Relaxed structures: amorphous SiO2/HfO2 with an oxide layer of 50% Nd and 50% Ta

Each slab has the added oxide between SiO2 below and HfO2 above. Learned potentials melted, quenched and relaxed it. DFT then relaxed only its middle, for up to 12 steps.

A slab (Hf24Nd4O112Si24Ta4), relaxed in r2SCAN:
168
Lattice="10.5 0 0 0 10.5 0 0 0 30" pbc="T T F"
O 7.79 6.24 5.463
O 4.939 6.402 5.515
O 10.41 6.859 5.453
O 6.233 4.165 5.688
O 9.533 4.225 5.793
O 2.525 7.428 5.838
O 0.733 9.463 5.824
O 2.498 0.951 6.003
Si 6.339 5.727 6.018
Si 9.263 5.832 6.045
O 10.414 1.648 6.109
O 7.831 2.153 6.085
O 5.089 1.95 6.247
Si 0.988 7.881 6.173
Si 1.001 0.464 6.451
Si 9.294 2.764 6.519
Si 6.422 2.822 6.556
Si 3.802 6.824 6.63
Si 3.625 1.691 6.915
O 2.949 3.075 7.401
O 6.349 5.993 7.625
O 4.55 7.909 7.595
O 3.467 5.588 7.663
O 9.305 6.053 7.67
O 0.857 7.606 7.776
O 1.061 4.887 8.012
O 0.977 0.293 8.057
O 3.947 0.714 8.148
O 9.174 3.035 8.142
O 6.599 3.22 8.142
O 7.126 8.416 8.1
Si 2.572 4.368 8.275
Si 5.906 7.375 8.33
Si 0.24 6.236 8.405
O 9.079 9.995 8.788
O 6.504 0.295 8.893
Si 7.905 3.385 9.12
Si 7.565 9.588 9.119
Si 0.069 10.415 9.314
Si 4.974 0.504 9.421
O 2.414 3.962 9.883
O 7.984 4.824 9.881
O 5.608 7.17 9.898
O 0.289 6.55 9.972
O 0.912 9.333 10.194
O 10.415 1.209 10.266
O 7.838 2.282 10.323
O 4.73 9.627 10.279
O 4.852 1.756 10.47
O 7.283 9.055 10.632
O 10.198 3.961 10.751
Si 5.753 8.477 10.851
Si 1.312 3.923 11.107
Si 8.843 4.759 11.265
Si 0.364 6.471 11.591
Si 1.295 9.241 11.768
Si 0.152 1.413 11.851
Si 7.863 2.341 11.939
O 1.34 2.537 11.981
O 1.463 5.313 11.961
O 9.33 6.104 11.992
Si 4.999 2.069 12.077
O 2.86 9.293 12.171
O 7.971 3.913 12.339
O 0.745 7.833 12.321
O 5.517 7.99 12.346
O 6.554 1.632 12.543
O 0.556 10.49 12.484
O 9.2 1.662 12.584
O 4.745 3.539 12.619
O 4.043 1.046 12.864
Si 3.463 10.168 13.405
O 7.674 9.236 13.584
Ta 6.172 8.374 14.13
O 4.615 9.472 14.32
O 2.238 10.42 14.397
Nd 4.907 4.54 14.652
O 5.87 6.635 14.873
O 0.252 3.955 14.982
Nd 8.262 0.241 15.231
O 9.004 7.027 15.458
O 6.635 4.022 15.906
O 2.94 4.678 15.973
O 6.687 9.046 16.002
O 10.114 9.621 16.053
Ta 1.724 10.232 16.195
O 0.975 1.465 16.266
O 1.699 8.221 16.279
Ta 1.171 4.194 16.427
O 6.455 1.192 16.576
Ta 10.226 7.688 16.56
O 8.916 1.953 16.728
O 3.489 0.007 16.807
O 0.656 5.943 17.012
Nd 7.005 6.601 17.05
Hf 5.349 10.145 17.217
Hf 7.282 2.958 17.379
Nd 3.133 6.707 17.673
O 5.088 5.426 17.843
Hf 10.344 1.397 18.021
O 8.198 4.82 18.043
O 9.024 7.835 18.022
O 5.039 8.213 17.976
O 1.001 3.122 18.16
O 1.194 10.31 18.179
O 5.81 2.998 18.883
O 9.005 10.407 19.114
O 5.422 0.011 19.162
O 8.873 2.674 19.247
O 1.891 8.009 19.247
O 2.112 5.185 19.32
O 6.777 6.781 19.577
Hf 5.415 5.139 19.749
O 3.095 1.388 19.931
Hf 8.904 4.728 19.874
Hf 1.903 3.128 20.046
Hf 5.355 8.369 20.02
Hf 8.937 8.414 19.97
Hf 1.889 10.157 20.016
O 0.549 1.391 20.165
O 9.981 6.551 20.173
O 4.139 6.665 20.157
Hf 5.159 1.782 20.266
Hf 1.516 6.617 20.49
Hf 8.825 1.23 20.625
O 3.879 3.777 20.679
O 7.21 9.064 20.749
O 0.192 4.07 20.78
O 7.17 4.377 20.761
O 0.136 9.242 20.796
O 3.639 9.338 20.776
O 6.969 1.285 20.919
O 1.905 2.647 22.355
O 5.403 2.646 22.355
O 8.904 2.646 22.356
O 1.902 7.897 22.356
O 5.404 7.897 22.358
O 8.904 7.897 22.358
O 1.907 5.172 22.548
O 5.404 5.171 22.551
O 8.905 5.17 22.554
O 1.905 10.422 22.551
O 5.407 10.421 22.55
O 8.904 10.421 22.555
Hf 0.156 4.058 22.839
Hf 3.655 4.057 22.84
Hf 7.153 4.058 22.84
Hf 0.155 9.307 22.842
Hf 3.655 9.309 22.84
Hf 7.154 9.307 22.844
Hf 1.906 1.394 23.938
Hf 5.405 1.392 23.938
Hf 8.905 1.393 23.94
Hf 1.906 6.642 23.938
Hf 5.404 6.642 23.94
Hf 8.906 6.642 23.94
O 0.155 2.684 24.309
O 3.655 2.686 24.311
O 7.151 2.685 24.31
O 0.155 7.932 24.313
O 3.651 7.936 24.31
O 7.154 7.935 24.316
O 0.155 0.245 24.365
O 3.656 0.246 24.364
O 7.154 0.245 24.369
O 0.158 5.493 24.364
O 3.655 5.495 24.367
O 7.153 5.496 24.364

A slab (Hf24Nd4O112Si24Ta4), relaxed in r2SCAN:
168
Lattice="10.5 0 0 0 10.5 0 0 0 29" pbc="T T F"
O 7.074 5.351 5.023
O 8.519 3.264 5.094
O 4.987 6.878 5.183
O 9.658 9.838 5.214
O 0.181 1.954 5.362
O 0.359 4.674 5.375
O 10.15 7.222 5.386
O 5.812 2.971 5.461
O 3.707 4.437 5.498
O 2.232 6.563 5.453
O 7.643 7.976 5.463
Si 7.146 3.866 5.691
Si 6.57 6.749 5.673
Si 9.993 3.36 5.785
Si 3.713 6.039 5.846
Si 9.18 8.419 5.89
Si 0.029 0.477 6.014
Si 0.732 6.16 5.954
O 3.584 1.677 6.106
Si 4.358 3.107 6.195
O 1.559 10.446 6.222
Si 2.772 0.63 7.064
O 7.267 3.893 7.316
O 6.54 6.491 7.262
O 9.819 3.483 7.397
O 3.912 6.239 7.45
O 9.779 0.637 7.458
O 9.44 8.628 7.509
O 0.684 6.24 7.584
O 3.672 9.899 7.666
O 4.418 3.445 7.765
O 2.139 1.494 8.293
Si 8.556 4.02 8.271
Si 5.299 6.483 8.274
Si 9.726 9.904 8.535
O 8.817 5.601 8.594
O 5.212 8.007 8.851
Si 10.289 6.185 8.971
Si 4.251 9.292 9.041
Si 4.431 3.929 9.29
O 0.689 10.081 9.294
O 5.398 5.269 9.367
O 8.379 3.059 9.537
Si 1.377 1.021 9.664
O 2.971 4.419 9.728
O 4.978 0.06 9.765
O 8.7 9.801 9.757
O 9.944 7.508 9.867
O 0.574 5.194 9.991
O 3.04 8.822 10.004
O 0.208 1.97 10.253
O 4.792 2.659 10.259
Si 4.277 1.181 10.732
O 7.325 7.972 10.708
Si 8.898 8.455 10.701
O 2.623 1.031 10.756
Si 9.255 2.521 10.796
Si 1.975 5.096 10.786
O 2.364 6.613 11.175
Si 3.08 8.028 11.413
O 8.404 1.466 11.647
O 9.528 3.847 11.688
O 4.686 7.798 11.718
Si 6.29 7.569 11.863
O 6.564 6.001 12.102
O 4.759 0.792 12.229
O 2.113 4.267 12.182
O 9.44 8.688 12.194
O 2.313 8.803 12.605
Nd 6.998 0.478 12.957
O 4.962 4.218 13.162
Si 9.246 4.211 13.222
O 6.636 8.537 13.159
Si 6.355 5.058 13.394
O 7.627 4.075 13.536
O 9.832 5.635 13.628
Nd 3.066 0.17 13.83
Ta 3.203 4.173 13.796
Nd 0.233 7.681 13.797
O 9.855 2.887 14.017
O 2.557 6.182 13.992
O 2.803 2.456 14.135
O 5.905 1.878 14.533
O 6.167 6.027 14.659
Hf 5.853 7.979 14.981
O 4.779 9.741 15.011
O 0.863 0.55 15.21
O 8.289 0.794 15.188
O 1.991 8.513 15.458
Ta 10.088 1.876 15.557
O 3.567 4.67 15.728
Ta 2.721 6.594 15.808
Ta 6.868 1.85 16.031
O 9.761 8.897 15.957
O 0.953 6.105 16.215
O 4.389 7.446 16.307
O 8.281 3.14 16.395
O 0.577 3.201 16.376
O 6.991 8.541 16.389
Hf 0.983 9.579 16.891
O 5.689 2.786 17.299
O 6.642 0.446 17.449
O 9.758 0.778 17.418
Hf 8.438 9.473 17.366
Nd 4.409 9.582 17.393
O 2.586 0.516 17.485
Hf 0.91 4.676 17.679
O 9.494 5.806 17.714
O 2.879 5.788 17.762
O 6.254 5.346 17.869
Hf 4.356 4.258 17.991
Hf 8.109 4.383 18.036
O 2.287 8.461 18.083
O 2.432 3.385 18.331
O 10.185 8.801 18.443
O 10.027 3.541 18.75
O 7.787 8.072 18.828
O 4.716 8.07 19.132
Hf 2.779 1.594 19.177
Hf 6.16 1.616 19.213
Hf 9.611 7.07 19.246
Hf 9.592 1.667 19.287
O 7.717 2.878 19.29
Hf 6.249 6.825 19.262
Hf 2.91 7.074 19.296
O 4.557 2.882 19.477
O 4.473 0.364 19.605
O 0.972 6.042 19.598
O 7.998 0.394 19.712
O 0.942 0.839 19.739
O 4.45 5.59 19.729
O 8.005 5.681 19.795
O 2.714 1.631 21.377
O 6.219 1.628 21.377
O 9.717 1.631 21.38
O 2.714 6.882 21.378
O 6.219 6.879 21.374
O 9.72 6.88 21.374
O 2.717 4.353 21.573
O 6.217 4.351 21.567
O 9.718 4.351 21.576
O 2.716 9.604 21.576
O 6.218 9.6 21.57
O 9.716 9.602 21.57
Hf 0.965 0.218 21.862
Hf 4.468 0.216 21.859
Hf 7.967 0.218 21.861
Hf 0.968 5.468 21.862
Hf 4.467 5.467 21.858
Hf 7.968 5.466 21.857
Hf 2.717 2.88 22.962
Hf 6.217 2.88 22.96
Hf 9.716 2.88 22.966
Hf 2.716 8.13 22.964
Hf 6.218 8.129 22.96
Hf 9.716 8.129 22.96
O 0.967 1.585 23.337
O 4.466 1.584 23.331
O 7.968 1.585 23.336
O 0.965 6.835 23.337
O 4.469 6.833 23.332
O 7.968 6.835 23.33
O 0.967 4.028 23.39
O 4.468 4.026 23.385
O 7.963 4.028 23.387
O 0.964 9.278 23.388
O 4.468 9.275 23.386
O 7.966 9.277 23.387

A slab (Hf24Nd4O112Si24Ta4), relaxed in r2SCAN:
168
Lattice="10.5 0 0 0 10.5 0 0 0 29" pbc="T T F"
O 1.726 0.815 5.088
O 8.563 4.352 5.141
O 8.873 7.211 5.221
O 9.904 9.843 5.209
O 4.494 1.259 5.286
O 7.326 1.817 5.412
O 9.898 2.016 5.446
O 2.766 3.223 5.469
Si 0.227 0.651 5.75
O 5.592 3.574 5.693
O 6.58 5.995 5.75
Si 2.967 1.622 5.78
Si 8.563 2.838 5.827
Si 8.208 5.837 5.797
Si 5.797 2.002 5.954
O 1.761 5.754 5.973
Si 9.53 8.482 6.036
Si 2.728 4.519 6.422
Si 5.654 4.928 6.558
O 0.451 7.987 6.59
O 4.114 5.325 6.684
Si 1.43 6.865 7.125
O 8.553 8.902 7.25
O 0.432 0.506 7.365
O 2.876 1.287 7.374
O 8.455 3.114 7.441
O 8.64 5.703 7.368
O 5.712 1.647 7.525
O 2.188 3.916 7.838
O 2.737 7.598 7.755
O 4.428 9.594 7.779
O 6.353 4.644 8.005
Si 7.969 4.474 8.215
Si 1.719 0.686 8.349
Si 5.334 0.312 8.386
O 0.811 6.047 8.377
Si 3.37 8.735 8.658
Si 8.082 9.222 8.747
O 6.681 10.021 8.668
O 2.164 9.773 9.026
Si 1.585 4.83 9.08
O 9.192 10.165 9.482
O 1.514 1.709 9.598
O 7.984 7.85 9.642
O 4.59 0.81 9.696
O 8.257 4.396 9.797
O 4.031 7.882 9.889
O 0.41 4.14 9.97
O 2.689 5.454 10.082
Si 9.578 4.606 10.746
Si 3.534 6.662 10.863
O 9.601 6.191 11.075
Si 8.598 7.478 11.11
Si 9.424 10.281 11.085
Si 4.56 1.386 11.203
Si 1.543 1.461 11.214
O 4.945 2.931 11.235
O 0.354 0.405 11.462
O 8.211 0.626 11.706
O 3.026 1.062 11.697
O 9.394 8.766 11.658
O 4.534 5.801 11.765
O 2.468 7.374 11.878
O 5.566 0.458 12.069
O 9.281 3.705 12.069
O 1.218 2.774 12.163
O 7.432 7.144 12.186
Nd 6.289 4.264 12.414
Si 6.99 0.787 12.791
Si 10.386 3.048 13.197
Nd 2.679 4.7 13.198
O 7.009 2.255 13.389
Si 2.304 8.035 13.383
O 0.972 8.896 13.468
O 7.165 9.909 13.746
O 3.52 9.095 13.803
O 4.621 3.707 13.88
O 10.046 1.733 14.003
O 0.436 4.372 13.966
Ta 7.263 8.01 13.993
O 5.954 6.505 14.143
O 2.27 6.652 14.28
O 9.003 7.827 14.467
Nd 10.44 10.047 15.004
O 4.775 1.225 15.209
Nd 10.439 6.245 15.416
Ta 3.735 10.141 15.423
O 2.107 0.453 15.647
Ta 4.59 3.141 15.663
O 2.931 4.09 15.695
O 6.746 8.098 15.885
O 8.38 4.784 15.96
Hf 5.259 6.677 16
O 0.98 8.221 16.12
O 5.73 4.553 16.225
O 3.928 8.234 16.156
O 9.181 6.872 17.363
O 9.022 9.903 17.41
O 3.93 10.332 17.381
O 6.354 2.563 17.471
O 8.804 2.637 17.541
O 3.751 2.693 17.514
Ta 7.591 4.253 17.458
O 1.162 6.017 17.512
O 3.746 6.09 17.46
Hf 2.264 7.862 17.555
O 1.149 2.762 17.675
O 6.462 6.359 17.715
O 6.474 9.834 17.815
Hf 2.424 4.423 17.876
Hf 7.681 8.127 17.931
Hf 2.371 1.074 18.03
O 1.429 9.808 17.985
Hf 7.693 0.964 18.054
O 8.955 4.649 18.895
Hf 10.2 2.828 19.11
Hf 10.194 6.354 19.062
O 3.85 8.082 19.072
Hf 4.945 9.787 19.14
Hf 10.282 9.763 19.148
Hf 5.033 2.767 19.178
Hf 4.978 6.267 19.183
O 3.764 4.47 19.39
O 9.083 0.998 19.467
O 3.781 1.06 19.515
O 6.309 4.452 19.472
O 1.089 7.875 19.465
O 9.03 8.142 19.484
O 1.043 1.134 19.623
O 6.361 1.115 19.627
O 0.995 4.526 19.566
O 6.324 8.007 19.616
O 5.17 2.783 21.258
O 10.42 2.783 21.252
O 5.167 6.286 21.258
O 10.418 6.285 21.253
O 5.166 9.784 21.259
O 10.417 9.783 21.253
O 2.449 2.784 21.451
O 7.697 2.785 21.455
O 2.446 6.284 21.452
O 7.695 6.287 21.456
O 2.445 9.784 21.452
O 7.694 9.785 21.455
Hf 1.334 1.035 21.736
Hf 6.584 1.035 21.743
Hf 1.335 4.532 21.736
Hf 6.585 4.535 21.742
Hf 1.333 8.034 21.736
Hf 6.582 8.036 21.745
Hf 3.92 2.783 22.842
Hf 9.172 2.784 22.84
Hf 3.918 6.283 22.842
Hf 9.171 6.285 22.839
Hf 3.917 9.784 22.843
Hf 9.171 9.784 22.839
O 5.215 1.034 23.215
O 10.466 1.035 23.207
O 5.215 4.534 23.212
O 10.466 4.532 23.207
O 5.214 8.034 23.217
O 10.466 8.035 23.21
O 2.773 1.035 23.265
O 8.025 1.035 23.268
O 2.774 4.534 23.266
O 8.027 4.537 23.267
O 2.773 8.034 23.264
O 8.026 8.036 23.268

A slab (Hf24Nd4O112Si24Ta4), relaxed in r2SCAN:
168
Lattice="10.5 0 0 0 10.5 0 0 0 30" pbc="T T F"
O 9.453 1.031 5.498
O 2.692 1.472 5.511
O 0.976 9.902 5.49
O 3.265 4.152 5.733
O 9.105 8.671 5.697
O 3.424 9.337 5.683
O 4.354 6.725 5.756
O 8.498 3.562 5.88
Si 9.963 10.041 6.01
O 0.69 3.065 6.128
Si 2.359 10.477 6.105
O 5.934 4.643 6.168
O 8.193 6.123 6.224
Si 9.647 2.476 6.293
Si 2.338 2.895 6.261
Si 4.397 5.188 6.371
Si 4.208 8.184 6.503
Si 7.524 4.675 6.608
Si 8.807 7.499 6.83
O 5.645 8.907 6.782
O 9.979 10.101 7.632
O 2.252 0.192 7.737
O 10.143 7.243 7.693
O 2.799 2.696 7.817
O 9.347 2.107 7.856
O 3.961 5.355 7.939
O 3.351 7.867 7.856
O 7.769 8.031 7.937
O 7.481 0.161 7.984
Si 6.704 9.219 7.967
O 7.533 4.379 8.194
Si 9.003 0.622 8.413
Si 2.952 1.328 8.682
Si 3.072 6.487 8.692
O 1.5 6.109 8.825
O 4.458 0.77 8.946
Si 0.116 6.815 9.176
O 5.89 9.14 9.352
Si 7.367 3.989 9.751
O 9.281 0.71 9.972
O 9.857 5.653 9.99
O 2.26 1.505 10.111
Si 4.925 10.203 10.072
O 6.442 2.728 10.215
O 3.53 6.722 10.223
O 0.101 8.087 10.201
O 8.768 3.48 10.368
O 6.741 5.334 10.419
O 3.748 9.328 10.783
O 0.885 3.522 10.942
Si 10.008 4.328 10.932
O 8.228 9.109 11.121
O 5.639 0.502 11.255
Si 8.827 0.133 11.394
Si 1.987 2.414 11.447
Si 3.958 7.798 11.358
Si 9.702 8.463 11.507
Si 6.438 1.845 11.599
O 5.548 7.478 11.615
O 3.358 3.243 11.793
Si 6.207 6.014 11.771
O 7.906 1.255 12.101
O 10.181 9.951 12.121
O 9.673 4.707 12.465
O 4.995 5.18 12.477
O 9.662 7.285 12.553
O 1.61 1.462 12.655
O 3.154 7.784 12.745
O 5.752 2.701 12.787
Si 4.433 3.68 12.913
O 7.385 6.054 12.855
Si 8.965 5.969 13.177
Nd 2.288 9.928 13.472
O 4.503 10.49 13.833
O 3.867 4.011 14.374
O 0.575 8.501 14.495
Nd 4.324 6.541 14.602
O 9.156 5.81 14.735
O 5.928 8.132 14.834
O 7.395 0.294 15.116
Ta 5.742 9.928 15.061
O 2.19 6.367 15.501
O 2.666 1.438 15.811
O 2.848 9.012 15.778
Nd 9.104 1.484 16.078
O 8.143 3.485 16.112
Ta 1.167 7.863 16.054
Nd 2.519 4.099 16.362
Ta 8.76 5.198 16.516
O 0.376 2.982 16.739
O 4.541 5.856 16.741
O 4.886 10.168 16.738
O 10.418 6.493 16.867
O 0.794 9.823 16.86
Ta 2.788 0.129 16.971
O 7.335 6.148 17.016
O 3.715 3.69 18.245
Hf 5.543 6.432 18.288
O 9.466 1.062 18.353
O 9.308 4.668 18.403
O 1.595 0.96 18.502
O 4.028 0.968 18.471
O 1.554 7.974 18.502
O 4.243 8.159 18.462
O 6.742 8.227 18.525
O 6.642 1.1 18.583
O 1.371 4.651 18.608
O 6.341 4.455 18.739
O 9.525 8.126 18.692
Hf 0.164 2.89 18.752
Hf 0.153 9.799 18.91
Hf 5.435 9.782 18.87
Hf 5.35 2.708 18.983
Hf 0.147 6.377 18.975
O 3.999 6.09 19.823
Hf 2.845 4.446 20.03
Hf 2.944 7.92 20.019
Hf 8.059 1.107 20.074
O 9.154 2.875 20.144
Hf 7.898 4.621 20.093
Hf 8.03 8.081 20.097
Hf 2.818 1.007 20.176
O 3.968 9.773 20.346
O 9.18 9.929 20.335
O 1.428 2.737 20.443
O 9.193 6.267 20.361
O 4.027 2.713 20.514
O 6.702 6.372 20.478
O 1.423 9.797 20.513
O 6.677 9.833 20.547
O 6.689 2.772 20.592
O 1.519 6.321 20.557
O 2.589 1.051 22.208
O 7.84 1.05 22.21
O 2.589 4.545 22.206
O 7.838 4.547 22.211
O 2.587 8.05 22.204
O 7.837 8.048 22.209
O 5.311 1.046 22.398
O 0.061 1.054 22.404
O 0.059 4.549 22.402
O 5.311 4.543 22.403
O 0.059 8.05 22.404
O 5.309 8.044 22.4
Hf 1.179 2.801 22.692
Hf 6.429 2.795 22.691
Hf 1.174 6.299 22.688
Hf 6.425 6.295 22.692
Hf 1.175 9.801 22.69
Hf 6.426 9.796 22.691
Hf 3.843 1.044 23.792
Hf 9.092 1.05 23.795
Hf 3.84 4.542 23.792
Hf 9.091 4.547 23.795
Hf 3.838 8.044 23.789
Hf 9.088 8.048 23.794
O 2.548 2.799 24.168
O 4.99 2.791 24.217
O 7.797 2.798 24.168
O 10.24 2.801 24.221
O 2.544 6.3 24.159
O 4.985 6.293 24.215
O 7.793 6.301 24.166
O 10.236 6.297 24.217
O 2.545 9.796 24.163
O 4.987 9.795 24.213
O 7.795 9.799 24.166
O 10.236 9.8 24.216

A slab (Hf24Nd4O112Si24Ta4), relaxed in r2SCAN:
168
Lattice="10.5 0 0 0 10.5 0 0 0 30" pbc="T T F"
O 9.097 1.572 5.419
O 8.231 4.339 5.508
O 7.171 6.848 5.509
O 8.261 9.441 5.565
O 0.413 10.182 5.808
Si 9.341 0.075 6.07
Si 8.939 3.014 6.211
O 5.529 4.785 6.18
Si 7.1 5.345 6.19
Si 7.196 8.347 6.197
O 5.653 8.899 6.215
O 3.192 10.084 6.16
O 5.599 0.946 6.393
O 2.897 3.779 6.632
O 10.487 3.394 6.722
Si 4.717 10.113 6.78
Si 1.708 10.411 6.792
O 1.726 1.472 7.231
O 7.702 2.66 7.235
Si 4.393 4.19 7.238
Si 1.526 3.075 7.296
Si 6.295 1.896 7.532
O 9.164 0.213 7.688
O 7.541 5.536 7.749
O 7.702 8.119 7.726
O 5.116 2.912 7.934
O 1.435 9.415 8.048
O 4.487 10.1 8.389
O 4.138 5.215 8.471
O 6.744 0.899 8.723
Si 7.386 6.855 8.693
O 1.603 3.578 8.829
Si 8.28 0.438 9.008
O 5.848 6.997 9.192
Si 1.479 9.261 9.659
Si 4.943 5.783 9.77
O 9.086 1.545 9.897
O 8.435 6.643 9.882
O 0.959 7.764 9.944
Si 4.273 10.242 9.983
O 8.034 9.763 10.164
O 2.946 9.366 10.304
Si 1.401 3.866 10.386
O 0.573 10.415 10.369
O 4.097 1.242 10.451
O 5.768 4.627 10.485
O 0.477 5.2 10.555
O 4.026 6.588 10.85
Si 10.32 1.236 10.905
O 5.477 9.585 10.851
O 0.672 2.578 11.051
O 2.794 4.059 11.101
Si 0.701 6.696 11.118
Si 6.969 9.383 11.35
Nd 4.652 3.039 11.528
Si 8.394 6.805 11.485
O 7.219 7.855 11.791
O 9.891 7.216 11.918
O 1.851 6.673 12.246
O 8.071 5.452 12.28
Si 3.445 6.507 12.325
O 9.844 0.971 12.46
O 7.127 10.159 12.822
O 3.915 5.137 13.144
O 8.345 3.152 13.368
O 3.976 7.65 13.37
Si 7.97 4.707 13.674
O 4.651 2.599 14.01
Ta 9.452 1.81 14.097
O 8.717 8.296 14.125
O 6.455 4.759 14.214
Si 7.763 9.532 14.224
Ta 4.65 4.346 14.697
O 0.592 2.147 14.811
O 8.998 5.254 14.831
O 8.607 0.323 14.864
Si 3.473 7.536 14.923
O 1.948 7.143 15.075
Nd 5.013 0.653 15.297
O 6.523 9.245 15.273
Nd 10.385 7.742 15.522
O 3.684 9.028 15.577
O 4.381 6.351 15.672
O 3.085 4.189 15.956
O 8.787 2.908 16.054
O 6.562 1.574 16.515
O 3.161 1.015 16.629
O 5.461 4.128 16.572
Nd 1.486 2.709 16.819
Ta 8.817 4.957 16.759
O 7.496 6.276 16.885
O 10.178 6.115 17.045
Hf 6.704 8.152 17.065
O 8.611 8.948 17.146
O 0.954 9.261 17.113
Si 7.81 2.245 17.215
Hf 2.987 9.666 17.384
Ta 4.204 5.085 17.465
O 5.053 9.144 17.838
O 7.547 3.686 18.097
O 10.22 3.887 18.061
O 5.138 6.641 18.053
O 8.711 1.227 18.19
Hf 9.912 9.846 18.305
O 0.78 1.01 18.531
O 2.536 4.498 18.512
O 2.908 8.209 18.901
O 6.384 0.896 19.07
O 7.01 8.063 19.137
O 3.313 0.254 19.217
O 4.926 4.365 19.259
O 10.209 7.981 19.395
Hf 4.912 7.788 19.674
Hf 10.141 4.32 19.924
Hf 6.893 4.417 20.041
O 8.601 5.711 19.991
Hf 4.867 0.942 20.216
Hf 1.778 1.077 20.203
Hf 7.942 1.219 20.158
Hf 1.603 7.739 20.239
O 8.787 9.892 20.224
O 8.633 3.092 20.433
Hf 3.17 4.457 20.39
Hf 8.412 7.756 20.371
O 3.454 6.47 20.529
O 3.411 2.414 20.551
O 0.842 2.855 20.735
O 0.835 5.885 20.722
O 6.15 2.604 20.829
O 6.125 6.228 20.77
O 5.384 9.571 20.82
O 1.123 9.697 20.765
O 2.112 0.906 22.369
O 7.364 0.913 22.376
O 2.114 4.41 22.371
O 7.364 4.404 22.376
O 2.113 7.908 22.375
O 7.363 7.908 22.375
O 4.836 0.909 22.565
O 10.085 0.907 22.565
O 4.836 4.407 22.569
O 10.086 4.409 22.567
O 4.837 7.907 22.57
O 10.085 7.908 22.569
Hf 0.7 2.658 22.851
Hf 5.953 2.658 22.861
Hf 0.701 6.159 22.857
Hf 5.95 6.157 22.859
Hf 0.701 9.658 22.855
Hf 5.951 9.659 22.857
Hf 3.364 0.906 23.955
Hf 8.616 0.907 23.959
Hf 3.364 4.406 23.957
Hf 8.616 4.407 23.96
Hf 3.365 7.906 23.958
Hf 8.615 7.907 23.959
O 2.07 2.659 24.325
O 7.321 2.661 24.339
O 2.07 6.158 24.332
O 7.321 6.159 24.332
O 2.07 9.662 24.33
O 7.321 9.661 24.33
O 4.511 2.655 24.383
O 9.764 2.657 24.38
O 4.512 6.156 24.383
O 9.762 6.158 24.383
O 4.511 9.657 24.38
O 9.762 9.658 24.383
